Relaxed surfaces of SiZnMg (Cmmm)

Miller indices refer to the conventional cell with roughly a = 7.4 Å, b = 8.4 Å, c = 4.1 Å. A slab's termination, or an adsorbate's site, needn't be the most stable one. Unless it was free, the lattice is the bulk crystal's, which may come from another functional.

A (111) slab (10 Mg, 10 Si and 10 Zn atoms), relaxed in r2SCAN with the first 14 atoms held:
30
Lattice="5.6143 0 0 0.6467 6.9543 0 0 0 29.7597" pbc="T T F"
Si 0 0 11.548
Si 3.131 3.477 11.548
Zn 4.706 2.059 12.605
Mg 4.306 5.557 12.589
Zn 0.909 0.423 13.823
Mg 1.955 3.879 13.839
Si 5.614 2.482 14.88
Si 3.131 5.959 14.88
Mg 3.659 1.085 15.92
Zn 4.706 4.541 15.936
Zn 0.909 2.905 17.155
Mg 1.955 6.361 17.171
Si 2.484 1.487 18.212
Si 5.614 4.964 18.212
Zn 1.949 2.341 8.114
Si 3.171 0.399 8.242
Si 0.501 4.15 8.466
Mg 3.294 4.862 8.909
Zn 6.014 6.526 8.93
Mg 4.789 2.186 9.662
Mg 2.31 0.993 10.752
Zn 1.013 4.525 10.847
Zn 4.601 0.438 18.912
Mg 3.304 3.971 19.008
Mg 0.825 2.778 20.098
Zn 5.861 5.392 20.83
Mg 2.32 0.102 20.851
Si 5.113 0.814 21.293
Si 2.444 4.565 21.518
Zn 3.665 2.623 21.646

A (130) slab (20 Mg, 20 Si and 20 Zn atoms), relaxed in r2SCAN with the first 18 atoms held:
60
Lattice="8.3091 0 0 0 11.9615 0 0 0 27.408" pbc="T T F"
Zn 2.077 3.687 11.565
Zn 6.232 3.687 11.565
Si 2.077 1.469 12.395
Si 6.232 1.469 12.395
Zn 2.077 11.213 13.225
Zn 6.232 11.213 13.225
Mg 0 5.885 13.539
Mg 4.155 5.885 13.539
Si 0 9.933 13.704
Si 4.155 9.933 13.704
Mg 0 2.021 13.869
Mg 4.155 2.021 13.869
Zn 2.077 8.654 14.183
Zn 6.232 8.654 14.183
Si 2.077 6.436 15.013
Si 6.232 6.436 15.013
Zn 2.077 4.218 15.843
Zn 6.232 4.218 15.843
Zn 6.232 0.803 8.28
Zn 2.077 10.467 8.943
Si 0.037 11.823 8.911
Si 4.118 11.823 8.911
Mg 4.415 6.805 9.042
Mg 8.049 6.805 9.042
Si 2.077 8.077 9.22
Si 6.232 4.684 9.273
Mg 4.491 2.498 9.676
Mg 7.973 2.498 9.676
Zn 2.077 1.081 9.871
Zn 6.232 10.723 9.872
Si 6.232 8.374 10.043
Si 0.002 4.915 10.967
Si 4.153 4.915 10.967
Zn 2.077 6.406 11.06
Mg 0.28 8.957 11.095
Mg 3.874 8.957 11.095
Mg 4.158 0 11.579
Mg 8.306 0 11.579
Zn 6.232 6.476 11.561
Zn 2.077 1.43 15.847
Mg 0.003 7.906 15.829
Mg 4.151 7.906 15.829
Zn 6.232 1.5 16.348
Mg 4.435 10.91 16.313
Mg 8.029 10.91 16.313
Si 4.156 2.99 16.441
Si 8.308 2.99 16.441
Si 2.077 11.493 17.365
Zn 6.232 6.824 17.537
Zn 2.077 9.144 17.536
Mg 0.336 5.407 17.732
Mg 3.818 5.407 17.732
Si 2.077 3.221 18.135
Si 6.232 11.79 18.188
Mg 0.26 1.1 18.366
Mg 3.894 1.1 18.366
Si 4.192 8.044 18.497
Si 8.272 8.044 18.497
Zn 6.232 9.4 18.465
Zn 2.077 7.102 19.128

A (310) slab (10 Mg, 10 Si and 10 Zn atoms), relaxed in r2SCAN with the first 12 atoms held:
30
Lattice="4.1546 0 0 0 13.1196 0 0 0 26.8168" pbc="T T F"
Mg 0 10.548 11.601
Zn 2.077 3.345 11.933
Si 2.077 12.057 12.049
Zn 2.077 7.649 12.166
Mg 0 0.446 12.497
Si 0 2.956 13.243
Mg 0 5.466 13.988
Zn 2.077 11.383 14.32
Si 2.077 6.975 14.436
Zn 2.077 2.567 14.552
Mg 0 8.483 14.884
Si 0 10.994 15.629
Zn 2.077 1.325 8.945
Si 0 0.027 9.472
Si 2.077 3.847 9.496
Zn 2.077 11.726 9.52
Mg 0 5.53 9.765
Zn 2.077 9.195 9.925
Mg 0 2.547 10.285
Si 0 8.016 10.687
Mg 0 3.208 16.188
Zn 2.077 9.734 16.497
Mg 0 0.291 16.596
Si 2.077 1.84 16.945
Zn 2.077 6.964 16.96
Si 0 5.489 17.423
Zn 2.077 4.206 17.751
Mg 0 10.36 18.294
Si 2.077 8.911 18.812
Mg 0 7.399 19.104

A (021) slab (20 Mg, 20 Si and 20 Zn atoms), relaxed in r2SCAN with the first 26 atoms held:
60
Lattice="6.9843 0 0 -1.0019 12.6227 0 0 0 29.0749" pbc="T T F"
Si 2.471 1.564 11.586
Si 5.462 7.875 11.586
Mg 6.514 4.122 12.694
Mg 2.521 10.433 12.694
Zn 4.437 1.191 13.062
Zn 2.977 3.5 13.062
Si 1.71 5.501 13.062
Zn 0.444 7.502 13.062
Zn 5.968 9.811 13.062
Si 4.702 11.812 13.062
Mg 0.899 0.569 13.43
Mg 3.891 6.88 13.43
Si 4.943 3.127 14.537
Si 0.949 9.438 14.537
Mg 2.001 5.685 15.645
Mg 4.993 11.997 15.645
Si 1.191 0.753 16.013
Zn -0.076 2.754 16.013
Zn 5.448 5.063 16.013
Si 4.182 7.065 16.013
Zn 2.916 9.066 16.013
Zn 1.455 11.375 16.013
Mg 3.371 2.133 16.381
Mg -0.622 8.444 16.381
Si 0.43 4.691 17.488
Si 3.421 11.002 17.488
Si 2.647 2.465 7.664
Mg 4.193 4.585 7.695
Mg 1.021 12.58 8.243
Zn 1.275 4.39 8.428
Si 6.353 0.007 8.745
Zn 4.867 1.962 8.712
Si 2.611 6.378 8.824
Zn 0.705 2.094 9.489
Zn 1.935 8.539 9.544
Si 6.046 4.043 9.76
Mg 5.821 10.071 9.982
Zn 4.676 6.155 10.115
Si 1.479 10.741 10.157
Mg 3.206 3.727 10.298
Mg 0.607 6.148 10.646
Mg 3.468 12.448 10.603
Zn -0.32 12.462 10.882
Zn 2.219 6.414 18.193
Mg 2.294 0.106 18.429
Mg 5.415 6.429 18.472
Mg 6.679 2.528 18.777
Si 0.42 8.136 18.918
Zn 5.21 0.1 18.96
Mg 3.062 8.806 19.093
Si 3.839 2.211 19.315
Zn -0.036 10.338 19.531
Zn 2.196 4.16 19.586
Si 3.533 6.248 20.33
Si -0.713 12.499 20.251
Zn 5.019 4.293 20.363
Zn 1.626 1.865 20.647
Mg 0.878 6.297 20.832
Mg 5.692 1.67 21.38
Si 0.253 3.789 21.41
